Relaxed structures from a DFT study of cyclo[CH2CH2CH2CHCHCH] adsorbed on Ru(10-15)

They can include metastable forms and reference structures, such as a clean host or a free molecule. Learned potentials proposed many of the starting structures, and made any amorphous part.

A slab (C6H9Ru80), relaxed in rev-vdW-DF2 with the first 40 atoms held:
95
Lattice="12.5651 0 0 -1.1695 10.7792 0 0 0 25" pbc="T T F"
Ru 6.883 0.747 6
Ru 6.591 3.442 6
Ru 6.299 6.136 6
Ru 6.006 8.831 6
Ru 0.308 0.034 6.134
Ru 0.016 2.728 6.134
Ru -0.276 5.423 6.134
Ru -0.569 8.118 6.134
Ru 4.544 1.856 6.803
Ru 4.252 4.551 6.803
Ru 3.96 7.246 6.803
Ru 3.667 9.941 6.803
Ru 10.535 1.143 6.937
Ru 10.242 3.838 6.937
Ru 9.95 6.533 6.937
Ru 9.657 9.227 6.937
Ru 2.498 0.271 7.607
Ru 2.205 2.966 7.607
Ru 1.913 5.661 7.607
Ru 1.621 8.355 7.607
Ru 8.196 2.252 7.741
Ru 7.903 4.947 7.741
Ru 7.611 7.642 7.741
Ru 7.318 10.337 7.741
Ru 0.159 1.381 8.411
Ru -0.134 4.075 8.411
Ru -0.426 6.77 8.411
Ru -0.718 9.465 8.411
Ru 6.149 0.667 8.544
Ru 5.857 3.362 8.544
Ru 5.564 6.057 8.544
Ru 5.272 8.752 8.544
Ru 10.385 2.49 9.214
Ru 10.092 5.185 9.214
Ru 9.8 7.88 9.214
Ru 9.508 10.574 9.214
Ru 3.81 1.777 9.348
Ru 3.518 4.471 9.348
Ru 3.225 7.166 9.348
Ru 2.933 9.861 9.348
Ru 8.347 0.908 10.011
Ru 8.054 3.599 10.012
Ru 7.759 6.295 10.012
Ru 7.467 8.991 10.013
Ru 1.769 0.191 10.112
Ru 1.477 2.886 10.111
Ru 1.178 5.578 10.108
Ru 0.883 8.277 10.108
Ru 6.001 2.015 10.792
Ru 5.706 4.711 10.794
Ru 5.412 7.404 10.78
Ru 5.122 10.099 10.794
Ru 11.971 1.301 10.934
Ru 11.677 3.993 10.932
Ru 11.385 6.686 10.932
Ru 11.092 9.385 10.929
Ru 3.336 5.806 11.616
Ru 3.041 8.52 11.615
Ru 3.935 0.42 11.663
Ru 9.634 2.409 11.74
Ru 3.641 3.13 11.663
Ru 9.334 5.102 11.743
Ru 9.037 7.798 11.742
Ru 8.747 10.493 11.746
Ru 1.584 1.533 12.326
Ru 1.284 4.225 12.322
Ru 0.996 6.923 12.318
Ru 0.694 9.621 12.323
Ru 7.547 0.815 12.471
Ru 7.252 3.52 12.471
Ru 7 6.21 12.455
Ru 6.708 8.912 12.456
Ru 11.892 2.655 13.078
Ru 11.593 5.344 13.078
Ru 11.296 8.045 13.076
Ru 11.011 10.738 13.077
Ru 5.322 1.942 13.223
Ru 5.025 4.62 13.265
Ru 4.703 7.328 13.283
Ru 4.436 10.045 13.266
H 2.024 7.05 14.456
C 4.674 6.093 15.169
C 4.412 8.544 15.165
C 5.294 7.399 15.29
H 2.817 4.979 15.358
H 5.381 5.248 15.374
H 2.363 9.244 15.356
H 4.926 9.519 15.367
C 2.359 7.086 15.518
H 6.367 7.514 15.465
C 3.285 5.894 15.759
C 3.013 8.448 15.757
H 1.445 6.989 16.125
H 3.411 5.731 16.849
H 3.103 8.635 16.846

A slab (C6H9Ru80), relaxed in rev-vdW-DF2 with the first 40 atoms held:
95
Lattice="12.5651 0 0 -1.1695 10.7792 0 0 0 25" pbc="T T F"
Ru 6.883 0.747 6
Ru 6.591 3.442 6
Ru 6.299 6.136 6
Ru 6.006 8.831 6
Ru 0.308 0.034 6.134
Ru 0.016 2.728 6.134
Ru -0.276 5.423 6.134
Ru -0.569 8.118 6.134
Ru 4.544 1.856 6.803
Ru 4.252 4.551 6.803
Ru 3.96 7.246 6.803
Ru 3.667 9.941 6.803
Ru 10.535 1.143 6.937
Ru 10.242 3.838 6.937
Ru 9.95 6.533 6.937
Ru 9.657 9.227 6.937
Ru 2.498 0.271 7.607
Ru 2.205 2.966 7.607
Ru 1.913 5.661 7.607
Ru 1.621 8.355 7.607
Ru 8.196 2.252 7.741
Ru 7.903 4.947 7.741
Ru 7.611 7.642 7.741
Ru 7.318 10.337 7.741
Ru 0.159 1.381 8.411
Ru -0.134 4.075 8.411
Ru -0.426 6.77 8.411
Ru -0.718 9.465 8.411
Ru 6.149 0.667 8.544
Ru 5.857 3.362 8.544
Ru 5.564 6.057 8.544
Ru 5.272 8.752 8.544
Ru 10.385 2.49 9.214
Ru 10.092 5.185 9.214
Ru 9.8 7.88 9.214
Ru 9.508 10.574 9.214
Ru 3.81 1.777 9.348
Ru 3.518 4.471 9.348
Ru 3.225 7.166 9.348
Ru 2.933 9.861 9.348
Ru 8.349 0.909 10.01
Ru 8.057 3.599 10.011
Ru 7.763 6.292 10.006
Ru 7.47 8.994 10.008
Ru 1.767 0.191 10.118
Ru 1.473 2.885 10.121
Ru 1.182 5.581 10.118
Ru 0.882 8.274 10.113
Ru 6.002 2.017 10.794
Ru 5.71 4.71 10.796
Ru 5.416 7.404 10.792
Ru 5.125 10.1 10.795
Ru 11.386 6.675 10.939
Ru 11.091 9.397 10.939
Ru 11.964 1.3 10.955
Ru 11.671 3.992 10.954
Ru 3.924 0.429 11.644
Ru 3.635 3.121 11.642
Ru 3.34 5.813 11.645
Ru 3.049 8.51 11.647
Ru 9.626 2.408 11.742
Ru 9.332 5.106 11.729
Ru 9.037 7.796 11.707
Ru 8.749 10.489 11.729
Ru 1.572 1.53 12.33
Ru 1.28 4.229 12.33
Ru 1.025 6.918 12.305
Ru 0.731 9.63 12.305
Ru 7.546 0.818 12.472
Ru 7.255 3.516 12.474
Ru 6.955 6.202 12.469
Ru 6.661 8.912 12.469
Ru 11.902 2.655 13.091
Ru 11.619 5.369 13.13
Ru 11.308 8.044 13.145
Ru 11.038 10.721 13.131
Ru 5.32 1.94 13.231
Ru 5.026 4.636 13.231
Ru 4.735 7.331 13.229
Ru 4.44 10.026 13.231
H 8.606 7.747 14.347
C 11.23 6.787 15.062
C 10.963 9.247 15.065
C -0.721 8.098 15.168
H 9.38 5.67 15.28
H -0.62 5.951 15.271
H 0.353 8.214 15.34
H 8.917 9.939 15.284
H -1.083 10.216 15.274
C 8.922 7.78 15.412
C 9.848 6.591 15.667
C 9.571 9.139 15.669
H 8 7.679 16.006
H 9.98 6.446 16.758
H 9.67 9.309 16.76

A slab (C6H9Ru80), relaxed in rev-vdW-DF2 with the first 40 atoms held:
95
Lattice="12.5651 0 0 -1.1695 10.7792 0 0 0 25" pbc="T T F"
Ru 6.883 0.747 6
Ru 6.591 3.442 6
Ru 6.299 6.136 6
Ru 6.006 8.831 6
Ru 0.308 0.034 6.134
Ru 0.016 2.728 6.134
Ru -0.276 5.423 6.134
Ru -0.569 8.118 6.134
Ru 4.544 1.856 6.803
Ru 4.252 4.551 6.803
Ru 3.96 7.246 6.803
Ru 3.667 9.941 6.803
Ru 10.535 1.143 6.937
Ru 10.242 3.838 6.937
Ru 9.95 6.533 6.937
Ru 9.657 9.227 6.937
Ru 2.498 0.271 7.607
Ru 2.205 2.966 7.607
Ru 1.913 5.661 7.607
Ru 1.621 8.355 7.607
Ru 8.196 2.252 7.741
Ru 7.903 4.947 7.741
Ru 7.611 7.642 7.741
Ru 7.318 10.337 7.741
Ru 0.159 1.381 8.411
Ru -0.134 4.075 8.411
Ru -0.426 6.77 8.411
Ru -0.718 9.465 8.411
Ru 6.149 0.667 8.544
Ru 5.857 3.362 8.544
Ru 5.564 6.057 8.544
Ru 5.272 8.752 8.544
Ru 10.385 2.49 9.214
Ru 10.092 5.185 9.214
Ru 9.8 7.88 9.214
Ru 9.508 10.574 9.214
Ru 3.81 1.777 9.348
Ru 3.518 4.471 9.348
Ru 3.225 7.166 9.348
Ru 2.933 9.861 9.348
Ru 8.347 0.905 10.006
Ru 8.057 3.601 10.005
Ru 7.763 6.297 10.007
Ru 7.473 8.991 10.012
Ru 1.767 0.196 10.118
Ru 1.472 2.883 10.112
Ru 1.179 5.583 10.112
Ru 0.891 8.271 10.118
Ru 6.003 2.016 10.798
Ru 5.71 4.711 10.796
Ru 5.416 7.403 10.794
Ru 5.124 10.102 10.794
Ru 11.972 1.297 10.946
Ru 11.682 3.994 10.941
Ru 11.387 6.69 10.947
Ru 11.09 9.383 10.938
Ru 3.924 0.427 11.647
Ru 3.637 3.118 11.643
Ru 3.342 5.817 11.644
Ru 3.046 8.511 11.645
Ru 9.652 2.409 11.707
Ru 9.36 5.106 11.707
Ru 9.044 7.791 11.744
Ru 8.75 10.498 11.745
Ru 1.582 1.539 12.331
Ru 1.295 4.23 12.313
Ru 0.999 6.92 12.33
Ru 0.701 9.617 12.323
Ru 7.547 0.813 12.469
Ru 7.261 3.516 12.475
Ru 6.96 6.219 12.469
Ru 6.671 8.905 12.471
Ru 11.296 8.063 13.09
Ru 11.006 10.717 13.089
Ru 5.324 1.941 13.232
Ru 11.924 2.649 13.151
Ru 5.03 4.638 13.228
Ru 11.635 5.361 13.152
Ru 4.737 7.329 13.231
Ru 4.442 10.027 13.231
H 8.898 3.737 14.212
H 9.512 1.619 15.246
C 11.397 2.689 15.226
C 11.969 4.019 15.184
C 11.155 5.215 15.233
C 9.077 3.743 15.315
H 9.103 5.912 15.289
H 0.473 4.121 15.384
H 12.07 1.925 15.643
H 11.674 6.092 15.649
C 9.95 2.54 15.665
C 9.71 5.082 15.685
H 8.088 3.645 15.79
H 9.954 2.409 16.766
H 9.701 5.19 16.789

A slab (C6H9Ru80), relaxed in rev-vdW-DF2 with the first 40 atoms held:
95
Lattice="12.5651 0 0 -1.1695 10.7792 0 0 0 25" pbc="T T F"
Ru 6.883 0.747 6
Ru 6.591 3.442 6
Ru 6.299 6.136 6
Ru 6.006 8.831 6
Ru 0.308 0.034 6.134
Ru 0.016 2.728 6.134
Ru -0.276 5.423 6.134
Ru -0.569 8.118 6.134
Ru 4.544 1.856 6.803
Ru 4.252 4.551 6.803
Ru 3.96 7.246 6.803
Ru 3.667 9.941 6.803
Ru 10.535 1.143 6.937
Ru 10.242 3.838 6.937
Ru 9.95 6.533 6.937
Ru 9.657 9.227 6.937
Ru 2.498 0.271 7.607
Ru 2.205 2.966 7.607
Ru 1.913 5.661 7.607
Ru 1.621 8.355 7.607
Ru 8.196 2.252 7.741
Ru 7.903 4.947 7.741
Ru 7.611 7.642 7.741
Ru 7.318 10.337 7.741
Ru 0.159 1.381 8.411
Ru -0.134 4.075 8.411
Ru -0.426 6.77 8.411
Ru -0.718 9.465 8.411
Ru 6.149 0.667 8.544
Ru 5.857 3.362 8.544
Ru 5.564 6.057 8.544
Ru 5.272 8.752 8.544
Ru 10.385 2.49 9.214
Ru 10.092 5.185 9.214
Ru 9.8 7.88 9.214
Ru 9.508 10.574 9.214
Ru 3.81 1.777 9.348
Ru 3.518 4.471 9.348
Ru 3.225 7.166 9.348
Ru 2.933 9.861 9.348
Ru 8.349 0.905 10.009
Ru 8.056 3.598 10.009
Ru 7.763 6.298 10.01
Ru 7.471 8.992 10.009
Ru 1.765 0.19 10.118
Ru 1.475 2.884 10.119
Ru 1.179 5.58 10.112
Ru 0.89 8.277 10.119
Ru 6.003 2.015 10.796
Ru 5.711 4.71 10.794
Ru 5.418 7.405 10.794
Ru 5.126 10.1 10.794
Ru 11.967 1.298 10.944
Ru 11.681 3.983 10.94
Ru 11.385 6.703 10.938
Ru 11.089 9.383 10.942
Ru 3.925 0.426 11.647
Ru 3.637 3.116 11.644
Ru 3.049 8.514 11.644
Ru 9.629 2.407 11.728
Ru 9.334 5.102 11.719
Ru 3.342 5.816 11.651
Ru 9.045 7.798 11.726
Ru 8.748 10.492 11.739
Ru 1.568 1.535 12.33
Ru 1.314 4.221 12.313
Ru 1.017 6.933 12.315
Ru 0.691 9.609 12.331
Ru 7.548 0.82 12.472
Ru 7.256 3.516 12.471
Ru 6.963 6.209 12.472
Ru 6.67 8.904 12.472
Ru 11.903 2.671 13.124
Ru 11.596 5.344 13.132
Ru 11.319 8.026 13.129
Ru 11.01 10.736 13.084
Ru 5.322 1.941 13.231
Ru 5.032 4.636 13.229
Ru 4.737 7.331 13.23
Ru 4.442 10.025 13.23
H 9.564 5.085 14.87
H 1.371 5.716 14.882
C 10.642 5.238 14.986
C 11.548 4.113 15.081
C 11.198 6.573 15.076
H 11.025 3.13 15.169
H 10.42 7.367 15.154
H 0.952 3.472 15.735
H 0.332 7.741 15.764
C 0.859 5.638 15.863
C 0.212 4.254 15.968
C -0.157 6.777 15.977
H 1.64 5.749 16.632
H -0.112 4.081 17.014
H -0.527 6.836 17.021

A slab (C6H9Ru80), relaxed in rev-vdW-DF2 with the first 40 atoms held:
95
Lattice="12.5651 0 0 -1.1695 10.7792 0 0 0 25" pbc="T T F"
Ru 6.883 0.747 6
Ru 6.591 3.442 6
Ru 6.299 6.136 6
Ru 6.006 8.831 6
Ru 0.308 0.034 6.134
Ru 0.016 2.728 6.134
Ru -0.276 5.423 6.134
Ru -0.569 8.118 6.134
Ru 4.544 1.856 6.803
Ru 4.252 4.551 6.803
Ru 3.96 7.246 6.803
Ru 3.667 9.941 6.803
Ru 10.535 1.143 6.937
Ru 10.242 3.838 6.937
Ru 9.95 6.533 6.937
Ru 9.657 9.227 6.937
Ru 2.498 0.271 7.607
Ru 2.205 2.966 7.607
Ru 1.913 5.661 7.607
Ru 1.621 8.355 7.607
Ru 8.196 2.252 7.741
Ru 7.903 4.947 7.741
Ru 7.611 7.642 7.741
Ru 7.318 10.337 7.741
Ru 0.159 1.381 8.411
Ru -0.134 4.075 8.411
Ru -0.426 6.77 8.411
Ru -0.718 9.465 8.411
Ru 6.149 0.667 8.544
Ru 5.857 3.362 8.544
Ru 5.564 6.057 8.544
Ru 5.272 8.752 8.544
Ru 10.385 2.49 9.214
Ru 10.092 5.185 9.214
Ru 9.8 7.88 9.214
Ru 9.508 10.574 9.214
Ru 3.81 1.777 9.348
Ru 3.518 4.471 9.348
Ru 3.225 7.166 9.348
Ru 2.933 9.861 9.348
Ru 8.347 0.908 10.011
Ru 8.055 3.599 10.011
Ru 7.759 6.295 10.014
Ru 7.466 8.991 10.014
Ru 1.769 0.192 10.112
Ru 1.477 2.885 10.112
Ru 1.177 5.579 10.106
Ru 0.883 8.276 10.106
Ru 6.002 2.015 10.791
Ru 5.707 4.711 10.794
Ru 5.409 7.404 10.786
Ru 5.122 10.099 10.794
Ru 11.972 1.3 10.934
Ru 11.677 3.993 10.933
Ru 11.385 6.687 10.931
Ru 11.092 9.385 10.931
Ru 3.336 5.806 11.617
Ru 3.041 8.519 11.616
Ru 3.935 0.42 11.663
Ru 9.634 2.409 11.741
Ru 3.641 3.129 11.663
Ru 9.333 5.103 11.743
Ru 9.036 7.798 11.743
Ru 8.748 10.492 11.745
Ru 1.583 1.533 12.327
Ru 1.287 4.227 12.322
Ru 0.994 6.923 12.312
Ru 0.697 9.618 12.323
Ru 7.549 0.816 12.47
Ru 7.255 3.519 12.47
Ru 6.999 6.211 12.458
Ru 6.707 8.91 12.458
Ru 11.892 2.655 13.078
Ru 11.601 5.351 13.078
Ru 11.306 8.04 13.078
Ru 11.011 10.738 13.077
Ru 5.325 1.942 13.224
Ru 5.03 4.613 13.262
Ru 4.694 7.326 13.294
Ru 4.439 10.05 13.262
H 2.511 5.705 14.86
H 2.217 8.453 14.859
C 4.643 6.087 15.163
C 4.382 8.531 15.162
C 5.264 7.389 15.31
H 5.345 5.237 15.362
H 4.889 9.51 15.36
H 6.334 7.504 15.498
C 3.218 5.895 15.688
C 2.948 8.418 15.687
H 3.189 4.994 16.323
H 2.73 9.293 16.321
C 2.76 7.122 16.484
H 1.701 7.009 16.763
H 3.345 7.185 17.418
